Relaxed surfaces of Sc4Pd7Ge6 (Im-3m)

Miller indices refer to the conventional cell with roughly a = 8.3 Å. A slab's termination, or an adsorbate's site, needn't be the most stable one. Unless it was free, the lattice is the bulk crystal's, which may come from another functional.

A (111) slab (30 Ge, 35 Pd and 20 Sc atoms), relaxed in r2SCAN with the first 31 atoms held:
85
Lattice="11.6886 0 0 5.8443 10.1226 0 0 0 25.9427" pbc="T T F"
Sc 0 0 11.029
Pd 2.922 0 11.029
Sc 5.844 0 11.029
Pd 8.766 0 11.029
Pd 1.461 2.531 11.029
Pd 10.228 2.531 11.029
Sc 2.922 5.061 11.029
Sc 8.766 5.061 11.029
Pd 4.383 7.592 11.029
Pd 7.305 7.592 11.029
Ge 4.008 2.314 11.335
Ge 7.68 2.314 11.335
Ge 5.844 5.494 11.335
Pd 11.689 6.748 12.222
Ge 1.836 1.06 13.109
Ge 9.853 1.06 13.109
Ge 5.844 8.003 13.109
Pd 4.383 0.844 13.415
Pd 7.305 0.844 13.415
Pd 2.922 3.374 13.415
Sc 5.844 3.374 13.415
Pd 8.766 3.374 13.415
Sc 11.689 3.374 13.415
Pd 4.383 5.905 13.415
Pd 7.305 5.905 13.415
Sc 8.766 8.436 13.415
Sc 14.611 8.436 13.415
Ge 9.853 5.688 13.721
Ge 13.524 5.688 13.721
Ge 11.689 8.868 13.721
Pd 0 0 14.608
Ge 5.844 1.204 8.21
Ge 3.965 4.459 8.21
Ge 7.724 4.459 8.21
Pd 0 0 8.315
Sc 3.054 1.763 8.72
Sc 8.635 1.763 8.72
Pd 10.158 4.285 8.742
Pd 13.22 4.285 8.742
Sc 5.844 6.597 8.72
Pd 8.789 6.654 8.742
Pd 14.588 6.654 8.742
Pd 10.32 9.306 8.742
Pd 13.057 9.306 8.742
Ge 11.689 2.341 8.766
Sc 11.689 6.748 8.788
Ge 7.871 8.952 8.766
Ge 15.506 8.952 8.766
Pd 5.844 3.374 9.793
Ge 11.689 4.601 10.742
Ge 9.829 7.822 10.742
Ge 13.548 7.822 10.742
Ge 5.844 1.291 15.506
Ge 4.04 4.416 15.506
Ge 7.648 4.416 15.506
Sc 2.922 1.687 15.821
Sc 8.767 1.687 15.821
Pd 10.246 4.257 15.772
Pd 13.131 4.257 15.772
Sc 5.844 6.749 15.821
Pd 8.81 6.745 15.772
Pd 14.567 6.745 15.772
Pd 10.252 9.243 15.772
Pd 13.125 9.243 15.772
Ge 11.689 2.181 16.072
Ge 7.733 9.032 16.072
Ge 15.644 9.032 16.072
Sc 11.689 6.748 16.364
Pd 5.844 3.374 17.122
Sc 0 0 17.996
Ge 11.689 4.495 18.047
Ge 9.737 7.875 18.047
Ge 13.64 7.875 18.047
Pd 2.895 0.063 18.082
Pd 8.794 0.063 18.082
Sc 5.844 0.16 18.081
Pd 1.502 2.475 18.082
Pd 10.186 2.475 18.082
Sc 3.061 4.981 18.081
Sc 8.628 4.981 18.081
Pd 4.452 7.584 18.082
Pd 7.237 7.584 18.082
Ge 3.929 2.269 18.624
Ge 7.759 2.269 18.624
Ge 5.844 5.585 18.624

A (211) slab (24 Ge, 28 Pd and 16 Sc atoms), relaxed in r2SCAN:
68
Lattice="7.1578 0 0 0 11.6886 0 0 0 28.3968" pbc="T T F"
Sc 6.145 2.945 7.764
Ge 6.393 0.011 7.875
Ge 1.589 3.9 7.883
Ge 1.427 7.77 8.133
Pd 1.22 10.196 8.421
Pd 1.268 1.474 8.465
Pd 3.618 2.947 9.066
Sc 3.306 5.807 9.143
Pd 3.47 8.701 9.189
Sc 3.549 11.665 9.185
Pd 0.253 5.778 9.257
Ge 5.672 7.654 9.948
Pd 5.926 10.213 9.941
Pd 5.933 1.491 10.014
Ge 5.612 4.16 10.162
Ge 0.811 0 10.422
Sc 1.179 3.009 10.775
Sc 1.218 8.812 10.862
Ge 3.856 1.88 11.431
Ge 1.542 5.864 11.362
Ge 3.91 9.813 11.442
Pd 3.599 4.403 11.719
Pd 3.637 7.265 11.685
Pd 5.99 8.703 12.425
Pd 5.968 2.944 12.478
Sc 5.986 5.854 12.53
Pd 2.357 11.671 12.459
Sc 5.929 11.665 12.463
Pd 1.217 4.367 13.407
Pd 1.21 7.292 13.405
Ge 0.879 1.838 13.555
Ge 0.869 9.828 13.582
Ge 3.317 5.857 13.827
Sc 3.577 2.932 14.237
Sc 3.581 8.776 14.16
Ge 3.841 0.013 14.569
Ge 6.289 3.984 14.815
Ge 6.278 7.682 14.842
Pd 5.948 1.447 14.991
Pd 5.941 10.212 14.99
Sc 1.171 0.01 15.866
Sc 1.229 5.821 15.934
Pd 4.801 5.827 15.938
Pd 1.189 8.788 15.919
Pd 1.168 2.858 15.972
Pd 3.521 1.42 16.711
Pd 3.559 10.247 16.678
Ge 5.615 0.02 17.035
Ge 3.248 3.969 16.955
Ge 3.302 7.724 16.966
Sc 5.939 2.968 17.534
Sc 5.979 8.854 17.622
Ge 6.346 5.845 17.975
Ge 1.546 10.004 18.235
Ge 1.486 1.81 18.449
Pd 1.224 7.336 18.383
Pd 1.231 4.369 18.456
Pd 6.905 11.622 19.14
Pd 3.688 2.856 19.208
Sc 3.609 5.82 19.212
Pd 3.54 8.792 19.33
Sc 3.852 11.651 19.254
Pd 5.889 7.318 19.932
Pd 5.938 4.352 19.975
Ge 5.731 1.926 20.264
Ge 0.765 5.855 20.522
Ge 5.569 9.744 20.514
Sc 1.013 8.789 20.633

A (110) slab (12 Ge, 14 Pd and 8 Sc atoms), relaxed in r2SCAN with the first 15 atoms held:
34
Lattice="7.1578 0 0 -2.3859 6.7484 0 0 0 25.1275" pbc="T T F"
Pd 3.579 0 10.372
Sc 1.193 1.687 10.372
Pd -1.193 3.374 10.372
Sc 3.579 5.061 10.372
Ge 5.659 1.06 11.458
Ge -0.887 5.688 11.458
Pd 3.579 2.531 11.833
Pd 1.193 4.218 11.833
Pd 0 0 13.294
Sc 3.579 0 13.294
Ge 1.499 2.12 13.294
Sc -1.193 3.374 13.294
Ge 3.273 4.629 13.294
Pd 3.579 2.531 14.755
Pd 1.193 4.218 14.755
Ge 0.928 1.312 7.357
Ge 3.844 5.437 7.357
Sc 3.579 0 7.578
Sc -1.193 3.374 7.578
Pd 2.386 3.374 7.778
Pd 6.007 0.814 8.843
Pd -1.235 5.934 8.843
Ge 3.943 2.273 9.265
Ge 0.829 4.475 9.265
Ge 5.658 1.061 15.089
Ge -0.886 5.688 15.089
Pd 3.579 0 16.14
Pd -1.193 3.374 16.14
Sc 1.241 1.755 16.359
Sc 3.531 4.993 16.359
Ge 3.988 2.241 17.304
Ge 0.784 4.507 17.304
Pd 6.053 0.781 17.474
Pd -1.282 5.968 17.474

A (321) slab (30 Ge, 35 Pd and 20 Sc atoms), relaxed in r2SCAN with the first 28 atoms held:
85
Lattice="7.1578 0 0 -2.3859 17.8546 0 0 0 25.6614" pbc="T T F"
Ge 3.273 10.603 10.891
Pd 1.193 1.594 11.316
Pd 5.965 6.058 11.316
Ge 0.887 14.576 11.457
Ge -0.887 8.6 11.585
Sc 1.193 4.464 11.868
Sc 3.579 13.391 11.868
Ge 3.273 0.327 12.151
Ge -0.887 12.206 12.278
Pd 3.579 2.869 12.42
Pd 1.193 7.333 12.42
Ge 3.885 16.179 12.845
Sc 5.965 1.275 12.972
Pd 3.579 5.739 12.972
Sc 1.193 10.203 12.972
Pd 4.772 10.203 12.972
Pd -1.193 14.666 12.972
Ge 5.659 4.227 13.1
Pd 1.193 13.072 13.525
Pd -1.193 17.536 13.525
Ge 3.273 8.2 13.666
Ge 1.499 2.224 13.794
Sc 5.965 7.014 14.077
Sc 1.193 15.942 14.077
Ge 3.273 11.805 14.36
Ge 1.499 5.829 14.487
Pd 3.579 0.956 14.629
Pd 3.579 14.347 14.629
Ge 4.044 7.122 7.724
Sc 1.435 8.131 7.771
Ge -1.524 13.215 7.798
Sc 3.576 17.245 7.849
Pd -1.143 15.696 8.135
Pd 6.065 2.199 8.201
Ge 1.604 11.05 8.348
Ge 0.933 17.065 8.311
Pd 1.248 0.597 8.626
Sc 5.814 5.047 8.607
Pd 3.656 9.47 8.652
Sc 1.221 14.181 8.685
Pd 2.53 5.343 8.827
Ge 1.05 3.177 9.025
Pd 6.007 7.988 9.051
Pd 3.611 12.391 9.123
Ge 3.86 14.877 9.135
Sc 3.637 1.812 9.537
Sc -1.156 10.814 9.555
Ge 0.799 6.66 9.956
Ge 6.29 0.694 10.192
Pd 1.174 9.264 10.237
Pd -1.227 13.702 10.277
Ge 3.94 4.625 10.671
Sc 3.578 7.644 10.716
Pd 1.177 12.099 10.734
Sc -1.07 16.586 10.658
Pd 2.298 16.585 10.727
Pd 6.041 3.19 10.806
Ge -0.829 9.774 15.064
Sc -1.173 12.671 15.144
Sc 3.512 3.83 15.233
Pd 0.024 3.858 15.154
Pd 1.221 8.279 15.18
Ge -1.576 15.757 15.25
Pd 3.519 17.264 15.151
Pd 3.606 6.703 15.667
Pd 1.262 11.108 15.722
Ge 5.618 1.946 15.976
Ge 1.578 13.571 16.127
Sc 1.122 0.743 16.325
Sc 3.667 9.608 16.33
Ge 5.66 5.358 16.842
Pd 5.971 7.922 16.789
Pd 3.712 12.462 16.781
Ge 1.38 17.307 16.829
Pd -0.032 15.187 16.994
Pd 3.42 1.979 17.27
Sc 1.15 6.22 17.258
Pd -1.159 10.973 17.301
Sc 3.61 15.422 17.278
Ge 1.31 3.346 17.446
Ge 0.823 9.316 17.51
Pd 3.411 4.728 17.741
Pd 5.889 0.322 17.824
Ge -1.519 13.395 17.955
Ge 3.961 7.188 18.125
